Relaxed structures: P-3m1 Mg3Sb2(10-11) on Pnma PbBr2(001)

4 cells of Mg3Sb2(10-11) on 4 of PbBr2(001), with [1-210] along [1-10]; the film is strained by +2.4% and −1.1% in the plane and −0.7% along its normal. The learned potential PET-MAD placed the film on the substrate, for up to three pairs of terminations. DFT then relaxed up to 6 Å on each side of the interface, with the rest of the substrate held and the rest of the film rigid, and the same atoms of each slab alone.

The interface (64 Br, 84 Mg, 32 Pb and 56 Sb atoms), relaxed in r2SCAN+rVV10:
236
Lattice="4.7317 8.0107 0 -14.1952 8.0107 0 0 0 56" pbc="T T F"
Br -10.642 7.851 6.94
Br -5.91 7.851 6.94
Br -1.178 7.851 6.94
Br 3.554 7.851 6.94
Br -3.551 2.741 7.585
Br 1.181 2.741 7.585
Br -8.283 10.751 7.585
Br -3.551 10.751 7.585
Pb -8.276 6.066 7.876
Pb -3.544 6.066 7.876
Pb 1.187 6.066 7.876
Pb -8.276 14.076 7.876
Pb -1.188 1.814 9.189
Pb -10.652 9.825 9.189
Pb -5.92 9.825 9.189
Pb -1.188 9.825 9.189
Br -5.909 4.968 9.359
Br -1.177 4.969 9.359
Br -10.64 12.979 9.359
Br -5.909 12.979 9.359
Br -13.012 7.788 10.142
Br -8.281 7.788 10.142
Br -3.549 7.788 10.142
Br 1.183 7.788 10.142
Br -3.549 3.863 11.831
Br 1.183 3.863 11.831
Br -8.28 11.873 11.831
Br -3.549 11.873 11.831
Pb -5.915 5.88 12.514
Pb -1.183 5.88 12.514
Pb -10.646 13.891 12.514
Pb -5.915 13.891 12.514
Br -1.183 1.139 12.635
Br -10.646 9.15 12.635
Br -5.915 9.15 12.635
Br -1.183 9.15 12.635
Br -8.281 6.871 14.135
Br -3.549 6.871 14.135
Br 1.183 6.871 14.135
Br -8.281 14.882 14.135
Pb -3.549 2.13 14.256
Pb 1.183 2.13 14.256
Pb -8.28 10.141 14.256
Pb -3.549 10.141 14.256
Br -5.915 4.148 14.938
Br -1.183 4.148 14.938
Br -10.646 12.159 14.938
Br -5.915 12.159 14.938
Br -10.646 8.153 16.618
Br -5.915 8.153 16.618
Br -1.183 8.153 16.618
Br 3.549 8.153 16.618
Pb -8.281 6.136 17.301
Pb -3.549 6.136 17.301
Pb 1.183 6.136 17.301
Pb -8.281 14.146 17.301
Br -3.549 2.866 17.422
Br 1.183 2.866 17.422
Br -8.281 10.877 17.422
Br -3.549 10.877 17.422
Br -5.915 5.145 18.922
Br -1.183 5.145 18.922
Br -10.646 13.155 18.922
Br -5.915 13.155 18.922
Pb -1.183 1.875 19.043
Pb -10.646 9.886 19.043
Pb -5.915 9.886 19.043
Pb -1.183 9.886 19.043
Br -13 7.845 19.747
Br -8.328 7.87 19.711
Br 1.187 7.9 19.737
Br -3.482 7.848 19.77
Br -3.65 4.062 21.349
Br -3.652 11.901 21.426
Br -8.335 12.077 21.422
Br 1.312 4.279 21.598
Pb -1.515 6.202 21.873
Pb -6.136 14.004 21.992
Br -1.051 1.398 22.182
Pb -6.115 5.761 22.161
Br -6.017 8.985 22.18
Br -10.721 9.254 22.153
Br -1.144 9.154 22.289
Pb -10.479 14.212 22.29
Pb -8.418 10.068 23.843
Pb 1.289 2.432 23.873
Pb -3.567 2.462 23.91
Br -3.684 6.78 23.936
Br -8.463 6.878 23.989
Pb -3.685 9.867 24.032
Br -8.176 15.057 23.953
Br 1.507 7.313 24.173
Br -1.041 4.354 24.261
Br -5.952 11.904 24.268
Br -6.148 3.95 24.54
Br -10.494 12.258 24.645
Mg -8.679 6.924 26.577
Mg 1.554 8.136 26.609
Mg -6.503 11.329 26.75
Mg -1.095 4.534 26.806
Sb -8.776 9.735 27.127
Sb -3.381 2.918 27.19
Sb -0.99 7.244 27.373
Sb -6.401 13.954 27.432
Sb -4.171 9.848 27.463
Sb 1.229 3.088 27.711
Mg -10.216 12.169 27.712
Mg -3.786 6.937 27.937
Mg -1.437 10.774 27.914
Sb -6.483 5.744 27.981
Sb 3.713 7.019 27.992
Mg -12.561 8.242 28.06
Mg -1.165 1.781 28.643
Mg -6.571 8.532 28.593
Mg 1.189 5.815 28.745
Mg -4.252 12.549 28.727
Mg -3.522 3.594 30.011
Mg -9.375 9.585 29.972
Mg -1.105 7.631 30.125
Mg -7.054 13.619 30.114
Sb -3.576 6.356 30.804
Sb -11.829 8.405 30.84
Sb -1.259 10.375 30.816
Sb -9.515 12.306 30.775
Mg -6.525 5.508 31.001
Mg 3.9 7.199 31.004
Mg 1.649 3.25 31.149
Mg -4.161 9.405 31.27
Sb -1.319 2.32 31.439
Sb -7.156 8.395 31.416
Sb 1.065 6.297 31.544
Sb -4.82 12.347 31.514
Mg -1.367 5.078 32.171
Mg -9.647 7.081 32.171
Mg 0.999 9.083 32.171
Mg -7.281 11.086 32.171
Mg -3.958 6.513 33.573
Mg -12.239 8.516 33.573
Mg -1.592 10.519 33.573
Mg -9.873 12.521 33.573
Sb 1.857 3.252 34.217
Sb -6.424 5.255 34.217
Sb 4.223 7.258 34.217
Sb -4.058 9.261 34.217
Mg -1.117 2.255 34.592
Mg 1.248 6.261 34.592
Mg -7.032 8.263 34.592
Mg -4.666 12.268 34.592
Sb -1.727 5.262 34.964
Sb -10.007 7.264 34.964
Sb 0.639 9.267 34.964
Sb -7.641 11.27 34.964
Mg -4.189 4.001 35.61
Mg -1.824 8.006 35.61
Mg -10.104 10.009 35.61
Mg -7.738 14.014 35.61
Mg 1.5 3.433 37.011
Mg -6.781 5.436 37.011
Mg 3.865 7.439 37.011
Mg -4.415 9.441 37.011
Sb -0.966 2.175 37.655
Sb 1.4 6.181 37.655
Sb -6.88 8.183 37.655
Sb -4.515 12.189 37.655
Mg -1.574 5.183 38.03
Mg -9.855 7.186 38.03
Mg 0.792 9.189 38.03
Mg -7.489 11.191 38.03
Sb -4.549 4.184 38.402
Sb -2.184 8.19 38.402
Sb -10.464 10.193 38.402
Sb -8.098 14.198 38.402
Mg -4.646 6.929 39.048
Mg -12.927 8.931 39.048
Mg -2.28 10.934 39.048
Mg -10.561 12.937 39.048
Mg -1.323 2.356 40.45
Mg 1.043 6.362 40.45
Mg -7.238 8.364 40.45
Mg -4.872 12.37 40.45
Sb -1.423 5.103 41.094
Sb -9.703 7.106 41.094
Sb 0.943 9.109 41.094
Sb -7.337 11.111 41.094
Mg -4.397 4.106 41.469
Mg -2.031 8.111 41.469
Mg -10.312 10.114 41.469
Mg -7.946 14.119 41.469
Sb -5.006 7.112 41.841
Sb -13.287 9.115 41.841
Sb -2.64 11.118 41.841
Sb -10.921 13.121 41.841
Mg 0.811 3.849 42.487
Mg -7.469 5.851 42.487
Mg 3.177 7.854 42.487
Mg -5.103 9.857 42.487
Mg -1.78 5.284 43.888
Mg -10.06 7.287 43.888
Mg 0.586 9.29 43.888
Mg -7.695 11.292 43.888
Sb -4.245 4.026 44.532
Sb -1.879 8.031 44.532
Sb -10.16 10.034 44.532
Sb -7.794 14.039 44.532
Mg -4.805 7 45.02
Mg -13.085 9.002 45.02
Mg -2.439 11.005 45.02
Mg -10.719 13.008 45.02
Sb 0.434 3.998 45.245
Sb -7.847 6 45.245
Sb 2.8 8.003 45.245
Sb -5.481 10.006 45.245
Mg -2.043 2.755 45.952
Mg 0.323 6.76 45.952
Mg -7.958 8.763 45.952
Mg -5.592 12.768 45.952
Mg -4.629 4.197 47.319
Mg -2.264 8.203 47.319
Mg -10.544 10.205 47.319
Mg -8.178 14.211 47.319
Mg 0.691 3.914 48.093
Mg -7.59 5.916 48.093
Sb -4.699 6.943 48.112
Mg 3.057 7.919 48.093
Sb -12.979 8.946 48.112
Mg -5.224 9.922 48.093
Sb -2.333 10.949 48.112
Sb -10.613 12.951 48.112
Sb -2.312 2.85 48.787
Sb 0.054 6.856 48.787
Sb -8.226 8.858 48.787
Sb -5.861 12.864 48.787
Mg -2.416 5.612 49.103
Mg -10.697 7.615 49.103
Mg -0.05 9.618 49.103
Mg -8.331 11.62 49.103

The strained slab of P-3m1 Mg3Sb2(10-11) alone (84 Mg and 56 Sb atoms), relaxed in r2SCAN+rVV10:
140
Lattice="4.7317 8.0107 0 -14.1952 8.0107 0 0 0 35.84" pbc="T T F"
Mg -0.959 4.501 6.786
Mg -8.868 7.075 6.799
Mg 1.411 8.503 6.782
Mg -6.506 11.082 6.801
Sb -3.374 3.217 7.146
Sb -1.008 7.226 7.148
Sb -8.9 9.794 7.137
Sb -6.532 13.801 7.137
Sb 1.273 3.143 7.81
Sb -6.595 5.782 7.823
Sb 3.642 7.146 7.809
Sb -4.232 9.789 7.825
Mg -3.828 6.874 7.909
Mg -12.564 8.227 7.934
Mg -1.461 10.872 7.907
Mg -10.2 12.231 7.933
Mg -1.17 1.894 8.648
Mg 1.196 5.902 8.649
Mg -6.687 8.526 8.665
Mg -4.319 12.533 8.666
Mg -3.505 3.647 9.973
Mg -1.139 7.654 9.975
Mg -9.429 9.609 9.955
Mg -7.063 13.614 9.955
Sb -3.601 6.395 10.728
Sb -11.893 8.369 10.724
Sb -1.236 10.401 10.729
Sb -9.527 12.375 10.723
Mg 1.521 3.257 10.975
Mg -6.564 5.514 10.96
Mg 3.887 7.263 10.976
Mg -4.203 9.52 10.96
Sb -1.345 2.336 11.429
Sb 1.021 6.342 11.43
Sb -7.227 8.4 11.435
Sb -4.861 12.405 11.435
Mg -1.411 5.11 12.082
Mg -9.691 7.113 12.082
Mg 0.955 9.116 12.082
Mg -7.325 11.118 12.082
Mg -4.002 6.546 13.484
Mg -12.283 8.548 13.484
Mg -1.636 10.551 13.484
Mg -9.917 12.554 13.484
Sb 1.813 3.285 14.127
Sb -6.468 5.287 14.127
Sb 4.179 7.29 14.127
Sb -4.102 9.293 14.127
Mg -1.161 2.287 14.503
Mg 1.204 6.293 14.503
Mg -7.076 8.295 14.503
Mg -4.71 12.301 14.503
Sb -1.771 5.294 14.874
Sb -10.051 7.297 14.874
Sb 0.595 9.299 14.874
Sb -7.685 11.302 14.874
Mg -4.233 4.033 15.521
Mg -1.868 8.038 15.521
Mg -10.148 10.041 15.521
Mg -7.782 14.046 15.521
Mg 1.456 3.466 16.922
Mg -6.825 5.468 16.922
Mg 3.821 7.471 16.922
Mg -4.459 9.474 16.922
Sb -1.01 2.207 17.566
Sb 1.356 6.213 17.566
Sb -6.924 8.215 17.566
Sb -4.559 12.221 17.566
Mg -1.618 5.215 17.941
Mg -9.899 7.218 17.941
Mg 0.748 9.221 17.941
Mg -7.533 11.223 17.941
Sb -4.593 4.217 18.313
Sb -2.228 8.222 18.313
Sb -10.508 10.225 18.313
Sb -8.142 14.23 18.313
Mg -4.69 6.961 18.959
Mg -12.971 8.964 18.959
Mg -2.324 10.966 18.959
Mg -10.605 12.969 18.959
Mg -1.367 2.388 20.36
Mg 0.999 6.394 20.36
Mg -7.282 8.396 20.36
Mg -4.916 12.402 20.36
Sb -1.467 5.136 21.004
Sb -9.747 7.138 21.004
Sb 0.899 9.141 21.004
Sb -7.381 11.143 21.004
Mg -4.441 4.138 21.38
Mg -2.075 8.144 21.38
Mg -10.356 10.146 21.38
Mg -7.99 14.152 21.38
Sb -5.05 7.145 21.751
Sb -13.331 9.147 21.751
Sb -2.684 11.15 21.751
Sb -10.965 13.153 21.751
Mg 0.768 3.881 22.398
Mg -7.513 5.884 22.398
Mg 3.133 7.886 22.398
Mg -5.147 9.889 22.398
Mg -1.824 5.316 23.799
Mg -10.104 7.319 23.799
Mg 0.542 9.322 23.799
Mg -7.739 11.324 23.799
Sb -4.289 4.058 24.443
Sb -1.924 8.064 24.443
Sb -10.204 10.066 24.443
Sb -7.838 14.072 24.443
Mg -4.849 7.032 24.931
Mg -13.129 9.035 24.931
Mg -2.483 11.037 24.931
Mg -10.763 13.04 24.931
Sb 0.39 4.03 25.155
Sb -7.891 6.032 25.155
Sb 2.756 8.035 25.155
Sb -5.525 10.038 25.155
Mg -2.087 2.787 25.862
Mg 0.279 6.792 25.862
Mg -8.002 8.795 25.862
Mg -5.636 12.8 25.862
Mg -4.673 4.229 27.23
Mg -2.307 8.235 27.23
Mg -10.588 10.237 27.23
Mg -8.222 14.243 27.23
Mg 0.647 3.946 28.004
Mg -7.634 5.949 28.004
Sb -4.743 6.976 28.023
Mg 3.013 7.951 28.004
Sb -13.023 8.978 28.023
Mg -5.268 9.954 28.004
Sb -2.377 10.981 28.023
Sb -10.657 12.983 28.023
Sb -2.356 2.883 28.698
Sb 0.01 6.888 28.698
Sb -8.271 8.891 28.698
Sb -5.905 12.896 28.698
Mg -2.46 5.645 29.014
Mg -10.741 7.647 29.014
Mg -0.094 9.65 29.014
Mg -8.375 11.653 29.014
